Relaxed structures from a DFT study of an adlayer of Me-amd on Ni-terminated δ-Ni2Si(100) (axes b < a < c)

They can include metastable forms and reference structures, such as a clean host or a free molecule. Learned potentials proposed many of the starting structures, and made any amorphous part.

A slab (C16H36N8Ni72Si36), relaxed in rev-vdW-DF2 with the first 48 atoms held:
168
Lattice="13.1821 0 0 -5.6624 11.904 0 0 0 25" pbc="T T F"
Ni -0.02 1.707 6
Ni 10.021 3.691 6
Ni 6.881 5.675 6
Ni 3.74 7.659 6
Ni 0.599 9.643 6
Ni -2.542 11.627 6
Ni 4.464 1.849 6.646
Ni 1.323 3.833 6.646
Ni -1.818 5.817 6.646
Ni 8.223 7.801 6.646
Ni 5.083 9.785 6.646
Ni 1.942 11.769 6.646
Si 8.826 1.8 6.872
Si 5.686 3.784 6.872
Si 2.545 5.768 6.872
Si -0.596 7.752 6.872
Si -3.737 9.736 6.872
Si 6.305 11.72 6.872
Si 2.235 1.8 7.232
Si -0.905 3.784 7.232
Si 9.136 5.768 7.232
Si 5.995 7.752 7.232
Si 2.854 9.736 7.232
Si -0.286 11.72 7.232
Ni 11.055 1.849 7.459
Ni 7.914 3.833 7.459
Ni 4.773 5.817 7.459
Ni 1.632 7.801 7.459
Ni -1.508 9.785 7.459
Ni -4.649 11.769 7.459
Ni 6.571 1.707 8.104
Ni 3.43 3.691 8.104
Ni 0.289 5.675 8.104
Ni -2.851 7.659 8.104
Ni 7.19 9.643 8.104
Ni 4.049 11.627 8.104
Ni 3.47 0.277 8.508
Ni 0.33 2.261 8.508
Ni 10.371 4.245 8.508
Ni 7.23 6.229 8.508
Ni 4.09 8.213 8.508
Ni 0.949 10.197 8.508
Ni 12.169 0.135 9.154
Ni 9.028 2.119 9.154
Ni 5.887 4.103 9.154
Ni 2.747 6.087 9.154
Ni -0.394 8.071 9.154
Ni -3.535 10.055 9.154
Si 1.519 4.138 9.256
Si -1.629 6.136 9.337
Si 7.8 0.168 9.397
Si 4.678 2.147 9.368
Si 8.408 8.115 9.363
Si 5.273 10.092 9.392
Si 1.208 0.143 9.771
Si 11.233 2.135 9.762
Si 8.086 4.128 9.768
Si 4.956 6.117 9.752
Si 1.817 8.106 9.762
Si -1.307 10.078 9.753
Ni 2.429 2.08 9.886
Ni -0.728 4.076 9.883
Ni 9.315 6.058 9.93
Ni 5.564 0.102 9.995
Ni 6.169 8.043 9.984
Ni 3.039 10.022 9.993
Ni 6.892 2.203 10.547
Ni 3.761 4.144 10.544
Ni 0.574 6.172 10.538
Ni -2.546 8.161 10.496
Ni 10.027 0.223 10.55
Ni 7.496 10.155 10.555
Ni 0.03 1.767 11.009
Ni 10.058 3.768 11.008
Ni 6.924 5.768 11.03
Ni -2.462 11.696 11.049
Ni 3.799 7.762 11.086
Ni 0.663 9.749 11.078
Ni 1.31 3.801 11.45
Ni 4.455 1.812 11.631
Ni -1.809 5.774 11.584
Ni 8.151 7.78 11.611
Ni 5.058 9.754 11.657
Ni 1.923 11.72 11.659
Si 2.517 5.737 11.962
Si 8.811 1.775 12.11
Ni 4.771 5.8 12.077
Ni 1.609 7.8 12.091
Si -3.768 9.677 12.089
Ni -1.507 9.739 12.09
Si 6.294 11.684 12.14
Si 2.245 1.815 12.205
Ni 11.076 1.873 12.159
Si 5.619 3.72 12.162
Si -0.875 3.783 12.204
Ni 7.907 3.863 12.156
Si -0.637 7.639 12.173
Ni -4.625 11.787 12.174
Si 9.138 5.786 12.273
Si 5.965 7.783 12.56
Si 2.869 9.75 12.568
Si -0.277 11.724 12.558
Ni -2.863 7.643 12.833
Ni 6.635 1.779 12.895
Ni 7.247 9.72 12.915
Ni 4.109 11.718 12.899
Ni 3.276 3.769 12.951
Ni 0.418 5.571 12.951
H -1.966 10.169 14.244
H 4.402 6.08 14.286
H 1.23 8.154 14.287
N 5.92 7.517 14.411
N 2.798 9.528 14.422
N -0.394 11.534 14.418
N 6.648 1.452 14.753
N 2.758 3.92 14.793
N 0.768 5.209 14.8
N 7.286 9.344 14.774
N 4.122 11.391 14.759
H 4.318 2.535 14.916
H 7.804 3.162 15.024
H -1.128 6.082 14.953
C 5.203 6.381 14.981
C 1.992 8.47 15.021
C -1.286 10.551 15.024
H 10.751 1.297 15.12
H 5.854 5.499 15.125
H -4.743 11.048 15.1
C 5.998 0.422 15.249
C 6.712 8.253 15.236
C 3.549 10.311 15.243
H 2.578 7.568 15.275
C 1.759 4.556 15.424
H -0.749 9.677 15.437
C 10.632 0.32 15.606
C 7.419 2.33 15.627
C 3.672 3.106 15.595
C -0.323 5.744 15.619
C 8.19 10.116 15.623
H 5.976 11.786 15.717
H -4.046 9.574 15.807
H -1.909 11.001 15.816
H 4.727 6.635 15.943
H 1.46 8.822 15.921
H 8.285 1.812 16.074
H 3.136 2.381 16.238
H 4.337 3.714 16.241
H -0.014 6.615 16.229
H -0.754 4.984 16.296
H 6.8 2.75 16.441
H 10.202 0.48 16.61
H 7.138 6.672 16.628
C 6.945 7.754 16.64
H 7.739 10.375 16.597
C 6.017 0.115 16.724
C 3.729 9.905 16.687
H 3.635 8.819 16.806
C 1.743 4.528 16.943
H 0.322 10.937 16.907
H 7.802 8.249 17.106
H 4.717 10.21 17.051
H 6.914 0.524 17.201
H 5.139 0.557 17.227
H 1.136 3.684 17.314
H 6.065 7.919 17.282
H 2.973 10.377 17.337
H 2.75 4.416 17.356
H 1.31 5.446 17.354

A slab (C16H36N8Ni72Si36), relaxed in rev-vdW-DF2 with the first 48 atoms held:
168
Lattice="13.1821 0 0 -5.6624 11.904 0 0 0 25" pbc="T T F"
Ni -0.02 1.707 6
Ni 10.021 3.691 6
Ni 6.881 5.675 6
Ni 3.74 7.659 6
Ni 0.599 9.643 6
Ni -2.542 11.627 6
Ni 4.464 1.849 6.646
Ni 1.323 3.833 6.646
Ni -1.818 5.817 6.646
Ni 8.223 7.801 6.646
Ni 5.083 9.785 6.646
Ni 1.942 11.769 6.646
Si 8.826 1.8 6.872
Si 5.686 3.784 6.872
Si 2.545 5.768 6.872
Si -0.596 7.752 6.872
Si -3.737 9.736 6.872
Si 6.305 11.72 6.872
Si 2.235 1.8 7.232
Si -0.905 3.784 7.232
Si 9.136 5.768 7.232
Si 5.995 7.752 7.232
Si 2.854 9.736 7.232
Si -0.286 11.72 7.232
Ni 11.055 1.849 7.459
Ni 7.914 3.833 7.459
Ni 4.773 5.817 7.459
Ni 1.632 7.801 7.459
Ni -1.508 9.785 7.459
Ni -4.649 11.769 7.459
Ni 6.571 1.707 8.104
Ni 3.43 3.691 8.104
Ni 0.289 5.675 8.104
Ni -2.851 7.659 8.104
Ni 7.19 9.643 8.104
Ni 4.049 11.627 8.104
Ni 3.47 0.277 8.508
Ni 0.33 2.261 8.508
Ni 10.371 4.245 8.508
Ni 7.23 6.229 8.508
Ni 4.09 8.213 8.508
Ni 0.949 10.197 8.508
Ni 12.169 0.135 9.154
Ni 9.028 2.119 9.154
Ni 5.887 4.103 9.154
Ni 2.747 6.087 9.154
Ni -0.394 8.071 9.154
Ni -3.535 10.055 9.154
Si -1.611 6.124 9.337
Si 8.415 8.109 9.256
Si 7.793 0.172 9.397
Si 4.659 2.153 9.392
Si 1.527 4.134 9.361
Si 5.26 10.107 9.368
Si 1.205 0.159 9.752
Si 11.247 2.131 9.768
Si 8.096 4.117 9.762
Si 4.941 6.113 9.771
Si 1.81 8.109 9.753
Si -1.312 10.083 9.762
Ni -0.72 4.07 9.929
Ni 9.324 6.053 9.883
Ni 6.165 8.047 9.886
Ni 5.555 0.105 9.993
Ni 2.423 2.082 9.984
Ni 3.032 10.029 9.995
Ni 10.021 0.227 10.547
Ni 0.611 6.166 10.496
Ni -2.525 8.13 10.538
Ni 7.457 10.136 10.544
Ni 6.887 2.207 10.55
Ni 3.761 4.188 10.555
Ni 0.046 1.787 11.031
Ni 10.075 3.757 11.008
Ni 6.914 5.746 11.009
Ni 3.767 7.76 11.049
Ni 0.667 9.747 11.078
Ni -2.474 11.724 11.086
Ni 8.201 7.776 11.45
Ni 1.335 3.761 11.609
Ni -1.861 5.807 11.584
Ni 5.051 9.761 11.631
Ni 4.444 1.815 11.657
Ni 1.904 11.732 11.659
Si -3.752 9.698 11.963
Si 8.811 1.775 12.111
Si 5.659 3.759 12.14
Si 2.506 5.715 12.09
Ni 1.59 7.782 12.09
Ni -1.499 9.763 12.091
Ni -4.664 11.759 12.077
Ni 11.085 1.856 12.156
Ni 7.927 3.863 12.159
Ni 4.779 5.847 12.174
Si 9.122 5.795 12.203
Si -0.68 7.667 12.174
Si 6.005 7.767 12.205
Si 6.275 11.632 12.159
Si -0.89 3.793 12.273
Si 2.272 1.79 12.56
Si 2.852 9.748 12.558
Si -0.284 11.741 12.568
Ni 0.28 5.658 12.833
Ni 6.627 1.8 12.899
Ni 3.476 3.776 12.914
Ni 4.088 11.716 12.894
Ni -3.001 7.731 12.951
Ni 7.326 9.538 12.951
H 2.156 7.562 14.247
H -1.052 9.588 14.289
H -4.288 11.564 14.288
N 2.042 1.642 14.411
N 2.721 9.565 14.417
N -0.464 11.588 14.422
N 6.324 1.673 14.759
N 3.119 3.653 14.774
N -3.479 7.892 14.8
N 7.686 9.137 14.792
N 3.785 11.588 14.752
H 5.766 9.952 14.917
C 1.307 0.517 14.98
H 10.516 1.45 15.027
H -1.879 6.551 14.953
C 2.202 8.344 15.024
C -1.092 10.415 15.019
H 0.232 0.739 15.114
H 7.556 3.314 15.121
H 4.179 5.417 15.099
C 5.586 0.698 15.242
C 2.371 2.673 15.235
C 3.125 10.564 15.247
H -2.158 10.57 15.262
H 1.178 8.461 15.422
C 8.689 8.508 15.423
C 9.914 0.755 15.626
C 6.72 2.793 15.606
C 3.437 4.799 15.621
C -2.528 7.134 15.619
C 6.56 9.617 15.595
H 5.897 3.522 15.715
H 2.547 5.429 15.804
H 2.864 7.975 15.826
H 1.73 0.194 15.946
H -0.559 10.083 15.926
H 9.076 1.328 16.061
H -1.872 7.787 16.229
H 6.137 8.825 16.242
H 6.826 10.481 16.237
H -3.031 6.421 16.298
H 10.544 0.372 16.449
H 0.754 2.397 16.623
H 7.044 2.472 16.611
C 1.817 2.676 16.638
H 3.861 4.499 16.597
C 5.134 0.694 16.683
C 2.827 10.458 16.721
H 4.184 0.158 16.796
C 8.671 8.486 16.943
H 1.863 9.965 16.898
H 4.998 1.719 17.046
H 1.905 3.662 17.102
H 3.6 9.861 17.235
H 2.805 11.448 17.19
H 5.872 0.201 17.338
H 2.335 1.947 17.282
H 8.153 7.585 17.316
H -3.496 8.473 17.355
H 8.151 9.358 17.353

A slab (C16H36N8Ni72Si36), relaxed in rev-vdW-DF2 with the first 48 atoms held:
168
Lattice="13.1821 0 0 -5.6624 11.904 0 0 0 25" pbc="T T F"
Ni -0.02 1.707 6
Ni 10.021 3.691 6
Ni 6.881 5.675 6
Ni 3.74 7.659 6
Ni 0.599 9.643 6
Ni -2.542 11.627 6
Ni 4.464 1.849 6.646
Ni 1.323 3.833 6.646
Ni -1.818 5.817 6.646
Ni 8.223 7.801 6.646
Ni 5.083 9.785 6.646
Ni 1.942 11.769 6.646
Si 8.826 1.8 6.872
Si 5.686 3.784 6.872
Si 2.545 5.768 6.872
Si -0.596 7.752 6.872
Si -3.737 9.736 6.872
Si 6.305 11.72 6.872
Si 2.235 1.8 7.232
Si -0.905 3.784 7.232
Si 9.136 5.768 7.232
Si 5.995 7.752 7.232
Si 2.854 9.736 7.232
Si -0.286 11.72 7.232
Ni 11.055 1.849 7.459
Ni 7.914 3.833 7.459
Ni 4.773 5.817 7.459
Ni 1.632 7.801 7.459
Ni -1.508 9.785 7.459
Ni -4.649 11.769 7.459
Ni 6.571 1.707 8.104
Ni 3.43 3.691 8.104
Ni 0.289 5.675 8.104
Ni -2.851 7.659 8.104
Ni 7.19 9.643 8.104
Ni 4.049 11.627 8.104
Ni 3.47 0.277 8.508
Ni 0.33 2.261 8.508
Ni 10.371 4.245 8.508
Ni 7.23 6.229 8.508
Ni 4.09 8.213 8.508
Ni 0.949 10.197 8.508
Ni 12.169 0.135 9.154
Ni 9.028 2.119 9.154
Ni 5.887 4.103 9.154
Ni 2.747 6.087 9.154
Ni -0.394 8.071 9.154
Ni -3.535 10.055 9.154
Si 8.419 8.106 9.256
Si 5.272 10.104 9.337
Si 7.789 0.178 9.361
Si 4.654 2.156 9.392
Si 1.519 4.135 9.397
Si -1.604 6.115 9.368
Si 1.198 0.17 9.763
Si 11.257 2.142 9.753
Si 8.109 4.111 9.771
Si 4.951 6.103 9.762
Si 1.804 8.096 9.768
Si -1.325 10.085 9.752
Ni 9.33 6.048 9.886
Ni 6.173 8.044 9.883
Ni 3.034 10.026 9.929
Ni 5.551 0.107 9.983
Ni 2.42 2.085 9.993
Ni -0.717 4.07 9.995
Ni 10.017 0.225 10.496
Ni 0.611 6.171 10.547
Ni -2.521 8.111 10.544
Ni 7.475 10.14 10.539
Ni 6.877 2.219 10.555
Ni 3.745 4.191 10.55
Ni 10.101 3.759 11.049
Ni 6.93 5.735 11.009
Ni 3.776 7.736 11.008
Ni 0.642 9.737 11.031
Ni 0.044 1.813 11.078
Ni -2.483 11.73 11.087
Ni 8.21 7.769 11.45
Ni -1.826 5.778 11.631
Ni 5.092 9.742 11.584
Ni 1.872 11.749 11.609
Ni 4.441 1.816 11.656
Ni 1.306 3.782 11.659
Si -3.764 9.704 11.963
Si 8.796 1.742 12.09
Ni 11.056 1.802 12.09
Si 5.675 3.749 12.139
Si 2.53 5.743 12.111
Ni -1.511 9.767 12.077
Ni -4.673 11.768 12.091
Ni 7.938 3.851 12.174
Ni 4.794 5.841 12.159
Si 9.146 5.783 12.205
Si -0.663 7.687 12.159
Si 6.026 7.75 12.203
Ni 1.625 7.832 12.156
Si 6.264 11.607 12.175
Si 2.856 9.754 12.273
Si 2.254 1.811 12.568
Si -0.893 3.786 12.558
Si -0.311 11.748 12.559
Ni 4.037 11.611 12.833
Ni 6.628 1.785 12.914
Ni 3.49 3.782 12.899
Ni 0.353 5.747 12.894
Ni -3.005 7.736 12.951
Ni 7.319 9.537 12.952
H 10.611 2.224 14.248
H 0.635 0.197 14.29
H -1.855 10.029 14.288
N 2.194 1.582 14.422
N -1.001 3.59 14.418
N -0.346 11.477 14.41
N 6.672 1.408 14.773
N 3.508 3.452 14.758
N 0.37 5.419 14.752
N -3.523 7.886 14.792
N 7.667 9.17 14.8
H -1.959 6.504 14.919
C 1.4 0.514 15.02
C 11.298 2.6 15.025
H 1.506 7.142 15.028
H 5.764 10.03 14.95
C -1.051 10.333 14.979
H 7.813 3.12 15.101
H 4.465 5.267 15.123
H -0.393 9.454 15.113
C 6.108 0.311 15.233
C 2.945 2.366 15.241
C -0.27 4.382 15.247
H -3.668 11.52 15.264
H 11.841 1.724 15.425
C 8.659 8.519 15.423
C 7.573 2.184 15.621
C 4.355 4.287 15.604
C 1.141 6.297 15.626
C -2.604 7.078 15.596
C 6.571 9.698 15.618
H 5.365 3.855 15.707
H 8.524 1.649 15.799
H 10.682 3.042 15.826
H 0.872 0.857 15.926
H -1.522 10.579 15.946
H 2.021 5.786 16.053
H 10.046 6.356 16.245
H -1.939 7.692 16.237
H 6.873 10.573 16.226
H 6.145 8.936 16.296
H 0.528 6.698 16.454
H 7.123 2.435 16.598
H 3.93 4.439 16.612
H 0.883 10.63 16.617
C 0.69 11.712 16.634
C 3.14 1.955 16.681
C -0.233 4.066 16.72
H 3.045 0.869 16.799
H -0.273 2.983 16.897
C 8.65 8.487 16.942
H 4.134 2.255 17.034
H 7.214 0.301 17.093
H -1.098 4.515 17.239
H 0.676 4.464 17.185
H 2.394 2.428 17.343
H 8.106 7.602 17.314
H -3.515 8.439 17.347
H -0.184 11.876 17.284
H 8.161 9.372 17.361

A slab (C16H36N8Ni72Si36), relaxed in rev-vdW-DF2 with the first 48 atoms held:
168
Lattice="13.1821 0 0 -5.6624 11.904 0 0 0 25" pbc="T T F"
Ni -0.02 1.707 6
Ni 10.021 3.691 6
Ni 6.881 5.675 6
Ni 3.74 7.659 6
Ni 0.599 9.643 6
Ni -2.542 11.627 6
Ni 4.464 1.849 6.646
Ni 1.323 3.833 6.646
Ni -1.818 5.817 6.646
Ni 8.223 7.801 6.646
Ni 5.083 9.785 6.646
Ni 1.942 11.769 6.646
Si 8.826 1.8 6.872
Si 5.686 3.784 6.872
Si 2.545 5.768 6.872
Si -0.596 7.752 6.872
Si -3.737 9.736 6.872
Si 6.305 11.72 6.872
Si 2.235 1.8 7.232
Si -0.905 3.784 7.232
Si 9.136 5.768 7.232
Si 5.995 7.752 7.232
Si 2.854 9.736 7.232
Si -0.286 11.72 7.232
Ni 11.055 1.849 7.459
Ni 7.914 3.833 7.459
Ni 4.773 5.817 7.459
Ni 1.632 7.801 7.459
Ni -1.508 9.785 7.459
Ni -4.649 11.769 7.459
Ni 6.571 1.707 8.104
Ni 3.43 3.691 8.104
Ni 0.289 5.675 8.104
Ni -2.851 7.659 8.104
Ni 7.19 9.643 8.104
Ni 4.049 11.627 8.104
Ni 3.47 0.277 8.508
Ni 0.33 2.261 8.508
Ni 10.371 4.245 8.508
Ni 7.23 6.229 8.508
Ni 4.09 8.213 8.508
Ni 0.949 10.197 8.508
Ni 12.169 0.135 9.154
Ni 9.028 2.119 9.154
Ni 5.887 4.103 9.154
Ni 2.747 6.087 9.154
Ni -0.394 8.071 9.154
Ni -3.535 10.055 9.154
Si -1.611 6.124 9.337
Si 8.415 8.109 9.255
Si 7.794 0.172 9.397
Si 4.659 2.152 9.392
Si 1.527 4.134 9.363
Si 5.26 10.107 9.368
Si 1.205 0.159 9.752
Si 11.247 2.131 9.768
Si 8.095 4.117 9.762
Si 4.941 6.112 9.771
Si 1.81 8.109 9.753
Si -1.312 10.083 9.762
Ni -0.72 4.07 9.929
Ni 9.324 6.053 9.883
Ni 6.165 8.047 9.886
Ni 5.555 0.105 9.993
Ni 2.424 2.082 9.984
Ni 3.032 10.029 9.995
Ni 10.022 0.226 10.547
Ni 0.612 6.166 10.496
Ni -2.525 8.13 10.538
Ni 7.457 10.135 10.544
Ni 6.887 2.206 10.55
Ni 3.761 4.187 10.555
Ni 0.046 1.786 11.03
Ni 10.075 3.757 11.008
Ni 6.914 5.746 11.009
Ni 3.768 7.76 11.049
Ni 0.667 9.746 11.078
Ni -2.474 11.725 11.086
Ni 8.201 7.776 11.45
Ni 1.335 3.759 11.611
Ni -1.861 5.807 11.584
Ni 5.052 9.761 11.631
Ni 4.446 1.813 11.657
Ni 1.905 11.731 11.659
Si -3.753 9.697 11.962
Si 8.811 1.775 12.11
Si 5.659 3.759 12.14
Si 2.506 5.714 12.09
Ni 1.591 7.782 12.09
Ni -1.499 9.764 12.091
Ni -4.664 11.759 12.077
Ni 11.085 1.856 12.156
Ni 7.927 3.863 12.159
Ni 4.779 5.847 12.174
Si 9.122 5.795 12.204
Si -0.679 7.667 12.172
Si 6.005 7.767 12.205
Si 6.276 11.632 12.162
Si -0.89 3.793 12.273
Si 2.275 1.786 12.559
Si 2.854 9.746 12.559
Si -0.28 11.739 12.568
Ni 0.28 5.658 12.833
Ni 6.628 1.8 12.898
Ni 3.476 3.776 12.914
Ni 4.087 11.716 12.895
Ni -3 7.731 12.951
Ni 7.326 9.537 12.952
H 2.177 7.554 14.245
H -1.021 9.576 14.287
H -4.248 11.544 14.287
N 2.054 1.631 14.409
N 2.733 9.559 14.419
N -0.45 11.581 14.422
N 6.33 1.671 14.759
N 3.12 3.648 14.774
N -3.478 7.89 14.799
N 7.684 9.129 14.793
N 3.788 11.587 14.752
H 5.759 9.935 14.914
C 1.338 0.495 14.98
H 10.504 1.459 15.024
H -1.868 6.561 14.952
C 2.231 8.331 15.026
C -1.06 10.399 15.021
H 0.26 0.7 15.12
H 7.551 3.321 15.116
H 4.175 5.414 15.105
C 5.6 0.69 15.243
C 2.379 2.662 15.235
C 3.137 10.558 15.249
H -2.124 10.543 15.279
H 1.214 8.439 15.443
C 8.687 8.501 15.423
C 9.916 0.755 15.627
C 6.723 2.792 15.606
C 3.434 4.793 15.624
C -2.522 7.139 15.618
C 6.552 9.599 15.594
H 5.895 3.513 15.726
H 2.542 5.42 15.806
H 2.909 7.962 15.814
H 1.771 0.178 15.944
H -0.511 10.068 15.92
H 9.078 1.317 16.074
H -1.872 7.796 16.229
H 6.129 8.799 16.233
H 6.81 10.459 16.243
H -3.02 6.422 16.296
H 10.56 0.374 16.44
H 0.777 2.345 16.632
H 7.06 2.47 16.607
C 1.829 2.66 16.639
H 3.855 4.492 16.6
C 5.158 0.677 16.687
C 2.852 10.444 16.724
H 4.208 0.141 16.803
C 8.669 8.47 16.942
H 1.891 9.946 16.908
H 5.026 1.7 17.059
H 1.886 3.654 17.093
H 3.632 9.848 17.228
H 2.831 11.432 17.199
H 5.9 0.179 17.334
H 2.376 1.957 17.289
H 8.19 7.546 17.31
H -3.497 8.494 17.352
H 8.116 9.317 17.359

A slab (C20H45N10Ni72Si36), relaxed in rev-vdW-DF2 with the first 48 atoms held:
183
Lattice="13.1821 0 0 -5.6624 11.904 0 0 0 25" pbc="T T F"
Ni -0.02 1.707 6
Ni 10.021 3.691 6
Ni 6.881 5.675 6
Ni 3.74 7.659 6
Ni 0.599 9.643 6
Ni -2.542 11.627 6
Ni 4.464 1.849 6.646
Ni 1.323 3.833 6.646
Ni -1.818 5.817 6.646
Ni 8.223 7.801 6.646
Ni 5.083 9.785 6.646
Ni 1.942 11.769 6.646
Si 8.826 1.8 6.872
Si 5.686 3.784 6.872
Si 2.545 5.768 6.872
Si -0.596 7.752 6.872
Si -3.737 9.736 6.872
Si 6.305 11.72 6.872
Si 2.235 1.8 7.232
Si -0.905 3.784 7.232
Si 9.136 5.768 7.232
Si 5.995 7.752 7.232
Si 2.854 9.736 7.232
Si -0.286 11.72 7.232
Ni 11.055 1.849 7.459
Ni 7.914 3.833 7.459
Ni 4.773 5.817 7.459
Ni 1.632 7.801 7.459
Ni -1.508 9.785 7.459
Ni -4.649 11.769 7.459
Ni 6.571 1.707 8.104
Ni 3.43 3.691 8.104
Ni 0.289 5.675 8.104
Ni -2.851 7.659 8.104
Ni 7.19 9.643 8.104
Ni 4.049 11.627 8.104
Ni 3.47 0.277 8.508
Ni 0.33 2.261 8.508
Ni 10.371 4.245 8.508
Ni 7.23 6.229 8.508
Ni 4.09 8.213 8.508
Ni 0.949 10.197 8.508
Ni 12.169 0.135 9.154
Ni 9.028 2.119 9.154
Ni 5.887 4.103 9.154
Ni 2.747 6.087 9.154
Ni -0.394 8.071 9.154
Ni -3.535 10.055 9.154
Si 1.518 4.14 9.243
Si 4.679 2.147 9.337
Si 7.797 0.169 9.415
Si -1.645 6.135 9.37
Si 8.411 8.1 9.381
Si 5.274 10.089 9.382
Si -1.303 10.086 9.726
Si 1.206 0.154 9.755
Si 11.227 2.136 9.763
Si 8.092 4.134 9.752
Si 4.971 6.115 9.757
Si 1.825 8.098 9.752
Ni 2.431 2.091 9.867
Ni -0.729 4.08 9.869
Ni 5.559 0.103 9.998
Ni 9.305 6.047 10.002
Ni 6.174 8.042 9.985
Ni 3.043 10.025 9.984
Ni 3.764 4.161 10.533
Ni 0.558 6.161 10.548
Ni -2.554 8.143 10.517
Ni 7.5 10.147 10.538
Ni 10.018 0.228 10.554
Ni 6.896 2.196 10.56
Ni 0.021 1.786 10.999
Ni 10.085 3.762 11.02
Ni 0.705 9.718 11.044
Ni -2.465 11.736 11.03
Ni 6.951 5.78 11.075
Ni 3.807 7.754 11.072
Ni 1.317 3.804 11.436
Ni 4.466 1.877 11.594
Ni -1.875 5.776 11.642
Ni 8.177 7.781 11.648
Ni 5.046 9.748 11.643
Ni 1.875 11.709 11.687
Si 2.534 5.722 11.957
Si -3.741 9.719 12.015
Ni -1.455 9.791 12.02
Si 8.817 1.746 12.099
Ni 7.952 3.862 12.093
Ni 4.786 5.806 12.083
Si -0.612 7.651 12.065
Ni 1.628 7.775 12.092
Si 6.292 11.677 12.078
Ni -4.635 11.81 12.142
Si 2.256 1.835 12.183
Ni 11.081 1.863 12.182
Si 5.662 3.737 12.15
Si -0.886 3.787 12.169
Si -0.402 11.814 12.523
Si 9.103 5.872 12.593
Si 5.964 7.801 12.552
Si 2.838 9.753 12.565
Ni 6.651 1.762 12.936
Ni 3.319 3.77 12.941
Ni -2.763 7.791 12.873
Ni 7.266 9.733 12.89
Ni 4.123 11.687 12.902
Ni 0.436 5.538 12.953
H 4.024 6.494 14.217
H 1.118 8.214 14.219
H -2.623 10.743 14.188
H 7.645 4.175 14.315
N 5.749 7.662 14.406
N 2.662 9.605 14.43
N -0.813 11.789 14.355
N 8.932 5.812 14.465
H 2.861 0.519 14.728
N 0.694 4.888 14.748
N 6.665 1.23 14.782
N 2.851 3.919 14.799
H -1.282 5.551 14.836
N -2.779 7.569 14.753
N 7.19 9.431 14.755
N 4.189 11.31 14.758
C -2.168 11.517 14.816
H 11.582 0.553 14.936
H -1.294 9.011 14.931
H 4.802 3.188 14.993
C 4.784 6.73 14.978
C 1.686 8.703 15.029
H 8.547 2.064 15.072
C 8.103 4.802 15.1
H -4.901 11.16 15.131
C 5.722 0.436 15.239
C 6.496 8.425 15.245
H 5.242 5.774 15.283
C 9.67 6.609 15.28
C 3.426 10.363 15.263
C 1.704 4.275 15.388
C -0.578 4.986 15.459
C 10.803 0.135 15.588
C 3.919 3.354 15.625
H -1.033 3.989 15.638
H 2.147 7.896 15.626
C -1.814 8.292 15.573
C 8.05 10.211 15.632
C 7.721 1.675 15.677
H 7.28 5.245 15.691
H 0.962 9.248 15.659
H 8.696 4.147 15.754
H 4.259 7.166 15.845
H -4.181 9.685 15.82
H -2.192 11.174 15.859
H -1.055 7.619 16.008
H 10.327 0.981 16.117
H 3.639 2.372 16.051
H 8.121 0.859 16.296
H 7.364 2.478 16.349
H 5.634 11.396 16.333
H -0.493 5.5 16.435
H -2.289 8.852 16.4
H 4.218 4.018 16.459
H 7.581 10.442 16.604
C 5.57 0.124 16.71
C 6.535 8.102 16.721
C 3.332 10.095 16.744
C 9.678 6.322 16.762
C 1.494 3.968 16.861
H 6.239 7.065 16.917
H -0.388 10.98 16.864
H 0.623 3.304 16.986
H 10.243 5.397 16.966
H 3.557 9.043 16.975
H 8.664 6.166 17.148
H 7.545 8.256 17.118
H 2.305 10.274 17.097
H 4.791 0.758 17.165
H 6.498 0.309 17.259
H 2.354 3.479 17.322
H -3.037 7.134 17.328
H 5.858 8.756 17.294
H 4.005 10.735 17.323
H 1.278 4.885 17.43
